Relaxed surfaces of Y2N3Zr4C3 (P3m1)

Miller indices refer to the conventional cell with roughly a = 3.4 Å, c = 16.5 Å. A slab's termination, or an adsorbate's site, needn't be the most stable one. Unless it was free, the lattice is the bulk crystal's, which may come from another functional.

A (01-14) slab (12 C, 12 N, 8 Y and 16 Zr atoms), relaxed in r2SCAN with the first 24 atoms held:
48
Lattice="3.3519 0 0 0 20.1963 0 0 0 22.5928" pbc="T T F"
C 1.676 8.529 6.438
C 1.676 1.667 6.532
Y 0 6.72 6.45
Zr 0 10.144 6.535
C 1.676 11.897 6.493
Y 0 16.841 6.487
N 1.676 18.634 6.507
Zr 0 0.07 6.621
N 1.676 4.915 6.585
Zr 0 13.47 6.598
N 1.676 15.158 6.563
Zr 0 3.357 6.656
N 0 0.066 8.807
Zr 1.676 1.72 8.827
C 0 10.209 8.775
Zr 1.676 11.794 8.844
C 0 13.552 8.791
Y 1.676 18.524 8.846
C 0 3.344 8.868
Zr 1.676 5.007 8.883
N 0 6.604 8.943
Y 1.676 8.404 8.86
Zr 1.676 15.116 8.874
N 0 16.807 8.869
Y 0 0.04 11.208
N 1.676 1.732 11.244
Zr 0 3.356 11.199
C 1.676 5.012 11.248
Zr 0 6.647 11.216
Y 0 10.109 11.232
C 1.676 11.875 11.215
Zr 0 13.45 11.244
C 1.676 15.203 11.21
Zr 0 16.775 11.21
N 1.676 8.271 11.345
N 1.676 18.471 11.288
Zr 1.676 5.029 13.448
Zr 1.676 18.468 13.432
N 0 3.406 13.525
C 0 6.652 13.537
Zr 1.676 8.33 13.472
Zr 1.676 15.161 13.481
C 0 16.91 13.495
Y 1.676 1.674 13.601
N 0 9.874 13.618
C 0 13.602 13.561
N 0 20.124 13.564
Y 1.676 11.763 13.672

A (01-14) slab (12 C, 12 N, 8 Y and 16 Zr atoms), relaxed in r2SCAN with the first 24 atoms held:
48
Lattice="3.3519 0 0 0 20.1963 0 0 0 22.5928" pbc="T T F"
Y 1.676 1.682 6.527
C 0 6.668 6.539
N 0 9.883 6.478
Y 1.676 11.768 6.454
N 0 20.122 6.532
N 0 3.41 6.573
Zr 1.676 5.033 6.642
Zr 1.676 8.337 6.609
C 0 13.606 6.551
Zr 1.676 15.156 6.625
C 0 16.918 6.587
Zr 1.676 18.472 6.652
C 1.676 5.013 8.85
Zr 0 6.676 8.835
N 1.676 8.273 8.775
Zr 0 16.785 8.843
N 1.676 18.476 8.849
N 1.676 1.735 8.911
Zr 0 3.389 8.891
Y 0 10.073 8.857
C 1.676 11.878 8.943
Zr 0 13.463 8.874
C 1.676 15.221 8.926
Y 0 20.192 8.872
Zr 1.676 1.743 11.204
C 0 3.364 11.236
Zr 1.676 5.037 11.214
N 0 6.606 11.22
Zr 1.676 11.786 11.242
Zr 1.676 15.133 11.237
Y 1.676 18.5 11.243
N 0 0.069 11.318
Y 1.676 8.388 11.283
C 0 10.191 11.338
C 0 13.551 11.288
N 0 16.808 11.268
Zr 0 3.357 13.432
Zr 0 0.083 13.46
C 1.676 1.678 13.538
N 1.676 4.914 13.522
Zr 0 13.471 13.488
N 1.676 15.156 13.536
Zr 0 10.15 13.576
C 1.676 11.897 13.601
Y 0 16.851 13.631
N 1.676 18.638 13.587
Y 0 6.715 13.688
C 1.676 8.53 13.693

A (01-14) slab with H added as an adsorbate (24 C, 1 H, 24 N, 16 Y and 32 Zr atoms), relaxed in r2SCAN with the first 48 atoms held:
97
Lattice="6.7037 0 0 0 20.1963 0 0 0 22.5928" pbc="T T F"
Y 1.676 1.682 6.527
Y 5.028 1.682 6.527
C 0 6.668 6.539
C 3.352 6.668 6.539
N 0 9.883 6.478
N 3.352 9.883 6.478
Y 1.676 11.768 6.454
Y 5.028 11.768 6.454
N 0 20.122 6.532
N 3.352 20.122 6.532
N 0 3.41 6.573
N 3.352 3.41 6.573
Zr 1.676 5.033 6.642
Zr 5.028 5.033 6.642
Zr 1.676 8.337 6.609
Zr 5.028 8.337 6.609
C 0 13.606 6.551
C 3.352 13.606 6.551
Zr 1.676 15.156 6.625
Zr 5.028 15.156 6.625
C 0 16.918 6.587
C 3.352 16.918 6.587
Zr 1.676 18.472 6.652
Zr 5.028 18.472 6.652
C 1.676 5.013 8.85
C 5.028 5.013 8.85
Zr 0 6.676 8.835
Zr 3.352 6.676 8.835
N 1.676 8.273 8.775
N 5.028 8.273 8.775
Zr 0 16.785 8.843
Zr 3.352 16.785 8.843
N 1.676 18.476 8.849
N 5.028 18.476 8.849
N 1.676 1.735 8.911
N 5.028 1.735 8.911
Zr 0 3.389 8.891
Zr 3.352 3.389 8.891
Y 0 10.073 8.857
Y 3.352 10.073 8.857
C 1.676 11.878 8.943
C 5.028 11.878 8.943
Zr 0 13.463 8.874
Zr 3.352 13.463 8.874
C 1.676 15.221 8.926
C 5.028 15.221 8.926
Y 0 20.192 8.872
Y 3.352 20.192 8.872
Zr 1.676 1.746 11.196
Zr 5.028 1.745 11.196
C 0 3.361 11.233
C 3.352 3.361 11.233
Zr 1.676 5.027 11.201
Zr 5.028 5.019 11.193
N 0.005 6.617 11.236
N 3.347 6.617 11.236
Zr 1.676 11.807 11.24
Zr 5.028 11.813 11.222
Zr 1.676 15.145 11.233
Zr 5.028 15.145 11.233
Y 1.676 18.504 11.241
Y 5.028 18.504 11.241
N 0 0.062 11.318
N 3.352 0.062 11.318
Y 1.676 8.392 11.306
Y 5.028 8.394 11.272
C 3.353 13.55 11.288
C 6.703 13.55 11.288
N 0 16.806 11.268
N 3.352 16.806 11.268
C 0.004 10.188 11.358
C 3.348 10.188 11.358
Zr 0.002 3.35 13.428
Zr 3.35 3.35 13.428
Zr 0 0.081 13.458
Zr 3.352 0.081 13.458
C 1.676 1.673 13.536
C 5.028 1.674 13.538
N 1.676 4.907 13.527
N 5.028 4.913 13.522
Zr 0.002 13.488 13.484
Zr 3.35 13.488 13.484
N 1.676 15.158 13.54
N 5.028 15.156 13.541
Y 3.38 6.68 13.646
Y 6.676 6.68 13.646
Zr 3.39 10.2 13.552
Zr 6.665 10.2 13.552
C 1.676 11.905 13.602
C 5.028 11.895 13.606
Y 0 16.856 13.629
Y 3.352 16.856 13.629
N 1.676 18.636 13.588
N 5.028 18.636 13.586
C 1.676 8.498 13.745
C 5.028 8.53 13.688
H 1.676 8.335 14.861

A (01-14) slab with H added as an adsorbate (24 C, 1 H, 24 N, 16 Y and 32 Zr atoms), relaxed in r2SCAN with the first 48 atoms held:
97
Lattice="6.7037 0 0 0 20.1963 0 0 0 22.5928" pbc="T T F"
C 1.676 8.529 6.438
C 5.028 8.529 6.438
C 1.676 1.667 6.532
C 5.028 1.667 6.532
Y 0 6.72 6.45
Y 3.352 6.72 6.45
Zr 0 10.144 6.535
Zr 3.352 10.144 6.535
C 1.676 11.897 6.493
C 5.028 11.897 6.493
Y 0 16.841 6.487
Y 3.352 16.841 6.487
N 1.676 18.634 6.507
N 5.028 18.634 6.507
Zr 0 0.07 6.621
Zr 3.352 0.07 6.621
N 1.676 4.915 6.585
N 5.028 4.915 6.585
Zr 0 13.47 6.598
Zr 3.352 13.47 6.598
N 1.676 15.158 6.563
N 5.028 15.158 6.563
Zr 0 3.357 6.656
Zr 3.352 3.357 6.656
N 0 0.066 8.807
N 3.352 0.066 8.807
Zr 1.676 1.72 8.827
Zr 5.028 1.72 8.827
C 0 10.209 8.775
C 3.352 10.209 8.775
Zr 1.676 11.794 8.844
Zr 5.028 11.794 8.844
C 0 13.552 8.791
C 3.352 13.552 8.791
Y 1.676 18.524 8.846
Y 5.028 18.524 8.846
C 0 3.344 8.868
C 3.352 3.344 8.868
Zr 1.676 5.007 8.883
Zr 5.028 5.007 8.883
N 0 6.604 8.943
N 3.352 6.604 8.943
Y 1.676 8.404 8.86
Y 5.028 8.404 8.86
Zr 1.676 15.116 8.874
Zr 5.028 15.116 8.874
N 0 16.807 8.869
N 3.352 16.807 8.869
Y 0 0.044 11.203
Y 3.352 0.046 11.203
N 1.675 1.728 11.241
N 5.028 1.728 11.241
Zr 0 3.354 11.191
Zr 3.352 3.355 11.192
C 1.676 5.012 11.246
C 5.028 5.012 11.246
Zr 0 6.634 11.209
Zr 3.352 6.635 11.209
Y 0 10.108 11.229
Y 3.352 10.104 11.221
C 1.672 11.878 11.227
C 5.032 11.878 11.227
Zr 0 13.45 11.232
Zr 3.352 13.465 11.238
C 1.672 15.198 11.225
C 5.032 15.198 11.225
Zr 0 16.78 11.209
Zr 3.352 16.792 11.19
N 1.676 8.273 11.343
N 5.027 8.273 11.343
N 1.679 18.469 11.286
N 5.025 18.469 11.286
Zr 1.676 5.023 13.446
Zr 5.028 5.023 13.446
Zr 1.674 18.479 13.429
Zr 5.029 18.479 13.429
N 0 3.408 13.527
N 3.352 3.407 13.525
C 0 6.651 13.532
C 3.352 6.652 13.535
Zr 1.673 8.323 13.466
Zr 5.031 8.323 13.466
Zr 1.713 15.204 13.465
Zr 4.991 15.204 13.465
C 0 16.916 13.502
C 3.352 16.901 13.517
Y 1.676 1.675 13.597
Y 5.028 1.675 13.597
N 0 9.863 13.618
N 3.352 9.881 13.608
C 3.352 13.603 13.577
N 0 20.126 13.563
N 3.352 20.124 13.563
Y 1.701 11.739 13.651
Y 5.003 11.739 13.651
C 0 13.577 13.661
H 0 13.199 14.726
